Relaxed surfaces of NiNbSr2O6 (I4/m)

Miller indices refer to the conventional cell with roughly a = 5.5 Å, c = 8.1 Å. A slab's termination, or an adsorbate's site, needn't be the most stable one. Unless it was free, the lattice is the bulk crystal's, which may come from another functional.

A (110) slab (6 Nb, 6 Ni, 36 O and 12 Sr atoms), relaxed in r2SCAN with the first 30 atoms held:
60
Lattice="7.6992 0 0 0 8.0849 0 0 0 26.736" pbc="T T F"
O 1.885 0 11.337
O 5.735 4.042 11.337
Ni 0 0 11.55
Nb 3.85 0 11.55
O 3.85 1.972 11.55
O 0 2.071 11.55
Nb 0 4.042 11.55
Ni 3.85 4.042 11.55
O 0 6.014 11.55
O 3.85 6.113 11.55
O 5.814 0 11.762
O 1.964 4.042 11.762
O 0.213 0 13.435
O 4.062 4.042 13.435
O 3.637 0 13.514
Sr 1.925 2.021 13.474
Sr 5.774 2.021 13.474
O 7.486 4.042 13.514
Sr 1.925 6.064 13.474
Sr 5.774 6.064 13.474
O 5.735 0 15.186
O 1.885 4.042 15.186
Nb 0 0 15.399
Ni 3.85 0 15.399
O 0 1.972 15.399
O 3.85 2.071 15.399
Ni 0 4.042 15.399
Nb 3.85 4.042 15.399
O 3.85 6.014 15.399
O 0 6.113 15.399
O 7.53 1.625 6.908
O 3.676 5.665 6.906
O 2.401 2.867 7.404
O 6.241 6.919 7.405
Nb 3.85 3.978 7.605
Nb 7.698 8.02 7.604
O 5.617 3.334 7.658
Ni 7.579 3.309 7.683
Ni 3.732 7.35 7.681
O 1.766 7.375 7.657
O 7.515 0.192 9.437
O 0.207 4.02 9.413
O 3.665 4.235 9.437
O 4.056 8.062 9.414
Sr 1.946 2.038 9.786
Sr 5.765 1.996 9.848
Sr 1.916 6.039 9.847
Sr 5.795 6.081 9.787
O 1.974 0.026 15.65
O 5.824 4.016 15.65
Sr 5.897 5.952 17.202
Sr 2.047 6.175 17.202
Sr 5.651 1.85 17.251
Sr 1.802 2.192 17.251
O 0.251 4.317 17.306
O 4.101 7.811 17.306
O 3.628 4.127 17.356
O 7.478 7.999 17.356
O 3.561 0.692 18.212
O 7.411 3.35 18.211

A (110) slab (6 Nb, 6 Ni, 36 O and 12 Sr atoms, net moment 0.3 μB), relaxed in r2SCAN with the first 30 atoms held:
60
Lattice="7.6992 0 0 0 8.0849 0 0 0 26.9488" pbc="T T F"
O 5.735 0 11.55
O 1.885 4.042 11.55
Nb 0 0 11.762
Ni 3.85 0 11.762
O 0 1.972 11.762
O 3.85 2.071 11.762
Ni 0 4.042 11.762
Nb 3.85 4.042 11.762
O 3.85 6.014 11.762
O 0 6.113 11.762
O 1.964 0 11.975
O 5.814 4.042 11.975
O 4.062 0 13.648
O 0.213 4.042 13.648
O 7.486 0 13.727
Sr 1.925 2.021 13.687
Sr 5.774 2.021 13.687
O 3.637 4.042 13.727
Sr 1.925 6.064 13.687
Sr 5.774 6.064 13.687
O 1.885 0 15.399
O 5.735 4.042 15.399
Ni 0 0 15.612
Nb 3.85 0 15.612
O 3.85 1.972 15.612
O 0 2.071 15.612
Nb 0 4.042 15.612
Ni 3.85 4.042 15.612
O 0 6.014 15.612
O 3.85 6.113 15.612
O 3.403 1.743 7.617
O 5.694 4.042 7.64
O 3.403 6.342 7.617
Ni 3.744 4.042 7.806
O 7.683 2.043 7.917
O 1.838 4.042 7.942
Nb 7.598 4.042 7.927
O 7.683 6.042 7.917
Nb 3.938 0 7.987
Ni 7.609 0 7.967
O 5.748 0 8.155
O 0.333 0 9.823
O 3.514 0 9.8
Sr 1.887 2.109 9.758
Sr 5.801 2.085 9.832
O 4.013 4.042 9.789
O 7.449 4.042 9.816
Sr 1.887 5.976 9.758
Sr 5.801 6 9.832
O 5.807 0 15.842
O 1.961 4.042 15.785
Sr 1.997 2.056 17.345
Sr 1.997 6.029 17.345
Sr 5.75 2.083 17.391
Sr 5.75 6.002 17.391
O 0.35 0 17.518
O 3.965 4.042 17.509
O 3.596 0 17.567
O 7.544 4.042 17.582
O 6.929 0 18.407

A (100) slab (4 Nb, 4 Ni, 24 O and 8 Sr atoms), relaxed in r2SCAN:
40
Lattice="5.4441 0 0 0 8.0849 0 0 0 26.0433" pbc="T T F"
O 1.677 4.042 7.804
O 4.069 0 7.892
Sr 2.862 1.98 8.83
Sr 2.862 6.105 8.83
O 0.088 2.03 8.923
O 0.088 6.055 8.923
Ni 5.428 0 8.981
Nb 0.271 4.042 8.997
O 3.881 4.042 9.798
O 1.614 0 9.906
O 4.335 0 10.53
O 1.157 4.042 10.611
O 2.744 1.998 11.61
Ni 2.797 4.042 11.618
O 2.744 6.087 11.61
Nb 2.707 0 11.656
Sr 5.441 2.008 11.667
Sr 5.441 6.077 11.667
O 1.107 0 12.715
O 4.351 4.042 12.782
O 3.816 0 13.261
O 1.617 4.042 13.328
Ni 5.37 0 14.425
Sr 2.727 2.035 14.377
O 5.424 2.045 14.433
Nb 0.017 4.042 14.387
O 5.424 6.04 14.433
Sr 2.727 6.05 14.377
O 1.566 0 15.432
O 3.833 4.042 15.513
O 1.11 4.042 16.137
O 4.287 0 16.245
Nb 2.452 0 17.046
O 2.635 2.012 17.12
Ni 2.74 4.042 17.062
O 2.635 6.073 17.12
Sr 5.306 2.062 17.213
Sr 5.306 6.023 17.213
O 1.046 0 18.24
O 4.098 4.042 18.151

A (211) slab (10 Nb, 10 Ni, 60 O and 20 Sr atoms), relaxed in r2SCAN with the first 34 atoms held:
100
Lattice="9.747 0 0 3.6655 10.5455 0 0 0 27.0422" pbc="T T F"
Nb 3.353 1.934 11.78
Nb 5.186 7.206 11.78
O 4.989 2.877 12.348
O 6.822 8.15 12.348
O 9.086 0.074 12.391
Sr 9.903 2.901 12.363
O 10.919 5.347 12.391
Sr 11.736 8.173 12.363
O 4.045 0.259 12.568
O 5.878 5.532 12.568
Ni 6.706 3.867 12.945
Ni 8.539 9.14 12.945
O 7.535 2.203 13.323
O 9.368 7.476 13.323
O 2.493 2.388 13.5
Sr 3.509 4.834 13.528
O 8.424 4.858 13.542
O 4.326 7.661 13.5
Sr 5.342 10.107 13.528
O 10.256 10.131 13.542
Nb 8.227 0.528 14.111
Nb 10.059 5.801 14.111
Sr 5.03 1.495 14.694
O 9.862 1.472 14.68
O 6.046 3.942 14.722
O 11.695 6.745 14.68
Sr 6.862 6.768 14.694
O 7.878 9.215 14.722
O 10.751 4.127 14.899
O 12.584 9.399 14.899
Ni 1.833 2.462 15.277
Ni 3.665 7.735 15.277
O 2.661 0.798 15.654
O 4.494 6.071 15.654
O 3.828 2.077 7.366
O 5.661 7.35 7.366
O 9.317 2.865 7.809
O 11.149 8.138 7.809
Sr 8.345 0.512 7.928
Sr 10.177 5.785 7.928
Ni 5.048 1.507 8.375
Ni 6.881 6.779 8.375
O 7.782 5.114 8.575
O 9.615 10.387 8.575
O 6.647 2.482 8.816
O 8.48 7.755 8.816
Sr 1.781 2.372 8.856
O 2.602 5.167 8.889
Sr 3.614 7.645 8.856
O 4.435 10.44 8.889
Nb 8.302 3.413 9.311
Nb 10.135 8.686 9.311
O 9.992 4.326 10.049
O 11.825 9.598 10.049
O 4.176 1.438 10.055
Sr 5.024 4.313 10.055
O 6.009 6.711 10.055
Sr 6.857 9.585 10.055
O 8.929 1.652 10.215
O 10.761 6.925 10.215
Ni 0.053 0.007 10.597
Ni 1.886 5.28 10.597
O 2.693 3.601 10.986
O 4.526 8.873 10.986
O 7.399 3.816 11.135
O 9.232 9.089 11.135
O 1.675 0.962 11.188
Sr 6.625 0.979 11.24
O 3.508 6.235 11.188
Sr 8.458 6.252 11.24
O 7.408 0.974 15.806
Sr 8.261 3.47 15.819
O 9.241 6.246 15.806
Sr 10.094 8.743 15.819
O 3.506 3.433 15.894
O 5.338 8.706 15.894
Nb 5.168 4.385 16.642
Nb 7.001 9.657 16.642
Sr 0.134 0.058 16.916
Sr 1.967 5.331 16.916
O 4.957 0.134 17.057
O 1.143 2.51 17.129
O 6.79 5.407 17.057
O 2.975 7.783 17.129
O 5.808 2.721 17.326
O 7.64 7.993 17.326
Ni 6.71 1.029 17.619
Ni 8.543 6.302 17.619
O 9.344 4.624 18.14
O 4.152 4.912 18.113
O 11.177 9.897 18.14
O 5.985 10.184 18.113
Sr 3.383 1.997 18.216
Sr 5.216 7.27 18.216
O 8.435 1.788 18.381
O 10.268 7.061 18.381
Nb 9.873 2.933 18.662
Nb 11.706 8.206 18.662
O 1.464 2.686 19.842
O 3.297 7.959 19.842

A (103) slab (10 Nb, 10 Ni, 60 O and 20 Sr atoms), relaxed in r2SCAN with the first 32 atoms held:
100
Lattice="5.4441 0 0 0 18.224 0 0 0 27.4219" pbc="T T F"
Nb 0 6.672 11.927
Nb 2.722 15.784 11.927
Sr 2.722 0.897 12.53
O 3.905 5.562 12.476
Sr 0 10.009 12.53
O 1.183 14.674 12.476
O 0 0.919 12.575
O 1.239 5.293 12.61
O 2.722 10.031 12.575
O 3.961 14.405 12.61
Ni 2.722 4.233 13.134
Ni 0 13.345 13.134
O 4.206 3.173 13.659
O 0 7.547 13.694
Sr 2.722 7.569 13.738
O 1.484 12.285 13.659
Sr 0 16.681 13.738
O 2.722 16.659 13.694
O 1.539 2.903 13.792
O 4.261 12.015 13.792
Nb 0 1.793 14.342
Nb 2.722 10.905 14.342
O 3.905 0.683 14.891
Sr 0 5.13 14.946
O 1.183 9.795 14.891
Sr 2.722 14.242 14.946
O 1.239 0.414 15.025
O 2.722 5.152 14.99
O 3.961 9.526 15.025
O 0 14.263 14.99
Ni 0 8.466 15.55
Ni 2.722 17.578 15.55
O 5.33 6.262 7.383
O 2.607 15.374 7.383
O 2.691 1.307 7.861
Sr 0.025 1.447 7.94
O 5.413 10.419 7.861
Sr 2.747 10.559 7.94
Ni 0.033 4.954 8.426
Ni 2.756 14.066 8.426
O 1.508 3.788 8.683
O 4.23 12.899 8.683
O 4.296 3.503 8.804
O 1.574 12.615 8.804
Sr 0.018 8.243 8.979
Sr 2.74 17.355 8.979
O 2.733 8.325 9.058
O 0.011 17.437 9.058
Nb 2.741 2.507 9.371
Nb 0.019 11.619 9.371
O 0.001 5.78 10.142
O 2.723 14.892 10.142
O 4.031 1.115 10.242
O 1.183 1.361 10.155
Sr 2.731 5.83 10.172
O 1.309 10.227 10.242
O 3.905 10.473 10.155
Sr 0.009 14.942 10.172
Ni 0.007 0.024 10.729
Ni 2.729 9.136 10.729
O 2.741 3.366 11.171
O 4.186 8.043 11.243
O 0.019 12.478 11.171
O 1.464 17.155 11.243
O 1.526 7.806 11.35
O 4.248 16.918 11.35
Sr 5.433 3.3 11.361
Sr 2.711 12.412 11.361
O 1.487 7.416 16.016
O 4.209 16.528 16.016
O 5.44 2.651 16.108
Sr 2.721 2.796 16.065
O 2.718 11.763 16.108
Sr 5.443 11.907 16.065
O 4.284 7.141 16.235
O 1.562 16.253 16.235
Nb 2.707 5.989 16.896
Nb 5.429 15.101 16.896
Sr 0.011 0.17 17.215
Sr 2.734 9.282 17.215
O 1.108 4.986 17.343
O 3.83 14.098 17.342
O 2.773 0.249 17.465
O 3.936 4.635 17.506
O 0.051 9.361 17.465
O 1.214 13.747 17.507
Ni 0.007 3.496 17.915
Ni 2.729 12.608 17.915
O 2.689 7.104 18.43
O 5.411 16.216 18.43
O 1.541 2.544 18.51
O 4.263 11.656 18.51
Sr 5.409 7.004 18.57
Sr 2.687 16.115 18.57
O 4.483 2.047 18.817
O 1.761 11.159 18.817
Nb 2.803 1.291 19.036
Nb 0.081 10.403 19.036
O 5.288 9.034 20.179
O 2.566 18.146 20.179

A (121) slab (10 Nb, 10 Ni, 60 O and 20 Sr atoms), relaxed in r2SCAN with the first 38 atoms held:
100
Lattice="9.747 0 0 -3.6655 10.5455 0 0 0 27.0564" pbc="T T F"
Sr 1.677 3.249 11.78
O 6.591 3.225 11.794
Sr -0.156 8.522 11.78
O 4.758 8.498 11.794
O 2.661 0.792 11.88
O 0.829 6.064 11.88
O 7.367 0.549 11.961
O 5.534 5.822 11.961
Nb 8.227 2.282 12.363
Nb 6.394 7.555 12.363
O 4.045 3.772 12.845
O -0.661 4.015 12.764
O 2.212 9.045 12.845
O -2.493 9.288 12.764
O 0.115 1.339 12.931
Sr 5.03 1.315 12.945
O -1.717 6.612 12.931
Sr 3.197 6.588 12.945
Ni 1.833 0.348 13.528
Ni 0 5.621 13.528
O 1.717 4.631 14.125
Sr 6.55 4.654 14.111
O -0.115 9.903 14.125
Sr 4.717 9.927 14.111
O 7.535 2.197 14.211
O 5.702 7.47 14.211
O 2.493 1.954 14.292
O 0.661 7.227 14.292
Nb 3.353 3.687 14.694
Nb 1.52 8.96 14.694
O 6.046 0.148 15.095
O 4.213 5.42 15.095
O -0.829 5.178 15.176
O -2.661 10.451 15.176
Sr 0.156 2.72 15.277
O 4.989 2.744 15.262
Sr -1.677 7.993 15.277
O 3.156 8.017 15.262
O 3.551 9.7 6.716
Nb 4.953 10.02 7.803
O 9.259 1.199 7.987
O 6.24 8.638 8.041
O 4.41 1.16 8.293
Sr 1.657 9.227 8.332
O 2.578 6.271 8.382
O 8.313 3.648 8.485
Sr 3.312 3.849 8.536
Ni 0.053 2.8 8.909
Ni -1.819 8.157 8.907
O -0.072 7.19 9.305
O 1.827 1.972 9.421
Sr 6.609 2.13 9.376
O 4.001 9.89 9.41
O -1.067 9.783 9.489
O 0.822 4.432 9.559
O 5.606 4.596 9.551
Sr 4.731 6.996 9.597
Nb 3.444 0.911 9.887
Nb 1.46 6.213 9.89
O 4.269 2.633 10.544
Sr -1.687 5.122 10.495
O 7.081 7.544 10.493
O 2.416 7.914 10.454
O -0.764 2.283 10.577
O 1.383 10.45 10.598
Sr 0.33 0.009 10.732
O 3.289 5.11 10.74
Ni 4.881 4.223 11.214
Ni 3.065 9.501 11.207
Ni 6.699 1.746 15.842
Ni 4.849 7.014 15.849
O 8.291 0.86 16.316
Sr 1.503 5.96 16.325
O 7.31 3.336 16.512
O 2.597 3.686 16.479
O 6.532 6.065 16.459
Sr 3.519 0.848 16.562
O 5.498 8.601 16.602
O 0.834 8.971 16.564
Nb -1.611 5.058 17.169
Nb -3.293 10.302 17.166
O 5.973 1.373 17.505
O 1.011 1.538 17.498
Sr 3.183 9.519 17.459
O 0.006 3.998 17.636
O 3.913 6.625 17.646
O -0.765 6.731 17.568
Sr 4.971 3.839 17.68
O -1.761 9.325 17.751
Ni 1.78 3.169 18.148
Ni -0.014 8.358 18.149
Sr 8.267 2.121 18.521
O 3.267 2.321 18.572
Sr 6.257 7.287 18.724
O 5.336 10.244 18.674
O 7.17 4.808 18.763
O 1.674 7.877 19.016
O 2.321 4.77 19.069
Nb 2.962 6.495 19.253
O 4.364 6.816 20.34

A (110) slab (12 Nb, 12 Ni, 72 O and 24 Sr atoms), relaxed in r2SCAN with the first 60 atoms held:
120
Lattice="11.1644 0 0 0.5454 11.151 0 0 0 26.736" pbc="T T F"
O 1.573 4.21 11.337
O 7.155 4.21 11.337
O 1.845 9.786 11.337
O 7.428 9.786 11.337
Ni 0 0 11.55
Ni 5.582 0 11.55
O 1.499 1.428 11.55
O 7.082 1.428 11.55
Nb 2.927 2.788 11.55
Nb 8.51 2.788 11.55
O 4.355 4.148 11.55
O 9.938 4.148 11.55
Ni 0.273 5.576 11.55
Ni 5.855 5.576 11.55
O 1.772 7.003 11.55
O 7.354 7.003 11.55
Nb 3.2 8.363 11.55
Nb 8.782 8.363 11.55
O 4.628 9.723 11.55
O 10.21 9.723 11.55
O 4.282 1.365 11.762
O 9.864 1.365 11.762
O 4.555 6.941 11.762
O 10.137 6.941 11.762
O 0.419 5.421 13.435
O 6.002 5.421 13.435
O 0.692 10.997 13.435
O 6.274 10.997 13.435
Sr 2.791 0 13.474
Sr 8.373 0 13.474
Sr 0.136 2.788 13.474
Sr 5.719 2.788 13.474
O 2.781 2.942 13.514
O 8.363 2.942 13.514
Sr 3.064 5.576 13.474
Sr 8.646 5.576 13.474
Sr 0.409 8.363 13.474
Sr 5.991 8.363 13.474
O 3.053 8.517 13.514
O 8.636 8.517 13.514
O 4.228 1.422 15.186
O 9.81 1.422 15.186
O 4.5 6.998 15.186
O 10.082 6.998 15.186
Nb 0 0 15.399
Nb 5.582 0 15.399
O 1.428 1.36 15.399
O 7.01 1.36 15.399
Ni 2.927 2.788 15.399
Ni 8.51 2.788 15.399
O 4.427 4.216 15.399
O 10.009 4.216 15.399
Nb 0.273 5.576 15.399
Nb 5.855 5.576 15.399
O 1.701 6.935 15.399
O 7.283 6.935 15.399
Ni 3.2 8.363 15.399
Ni 8.782 8.363 15.399
O 4.7 9.791 15.399
O 10.282 9.791 15.399
O 1.209 6.794 6.928
O 6.791 6.794 6.927
O 4.433 1.331 7.036
O 10.015 1.331 7.037
O 1.061 9.544 7.315
O 6.644 9.544 7.314
O 4.281 4.451 7.391
O 9.863 4.451 7.39
Nb 0.207 0.234 7.609
Nb 5.789 0.234 7.609
Ni 3.105 2.717 7.626
Ni 8.687 2.717 7.626
Nb 0.345 5.288 7.646
Nb 5.927 5.288 7.646
O 1.771 1.17 7.723
O 7.353 1.171 7.724
Ni 2.297 8.142 7.66
Ni 7.879 8.142 7.66
O 1.575 3.972 7.906
O 7.157 3.972 7.906
O 3.229 8.211 9.303
O 8.81 8.21 9.302
O 5.369 0.098 9.419
O 10.952 0.098 9.419
O 5.683 5.857 9.397
O 11.265 5.857 9.397
O 3.225 2.628 9.583
O 8.807 2.628 9.583
Sr 3.105 5.474 9.736
Sr 8.688 5.474 9.737
Sr 2.843 0.087 9.829
Sr 8.426 0.087 9.829
Sr 0.146 2.744 9.839
Sr 5.728 2.744 9.839
Sr 5.924 8.398 9.797
Sr 11.506 8.398 9.797
O 1.926 9.737 15.649
O 7.472 9.703 15.649
O 1.616 4.129 15.651
O 7.235 4.163 15.651
Sr 5.887 2.777 17.203
Sr 3.067 5.407 17.204
Sr 0.576 8.351 17.204
Sr 8.922 10.984 17.203
Sr 2.831 0.21 17.251
O 8.491 2.416 17.298
O 3.299 2.786 17.298
Sr 11.089 2.758 17.25
Sr 8.687 5.784 17.251
O 3.179 7.992 17.308
Sr 5.78 8.332 17.252
O 9.153 8.366 17.308
O 10.953 0.097 17.356
O 5.495 0.216 17.357
O 5.641 5.676 17.357
O 11.348 5.794 17.357
O 2.225 2.524 18.207
O 8.806 3.475 18.207
O 8.08 8.096 18.213
O 3.502 9.051 18.213
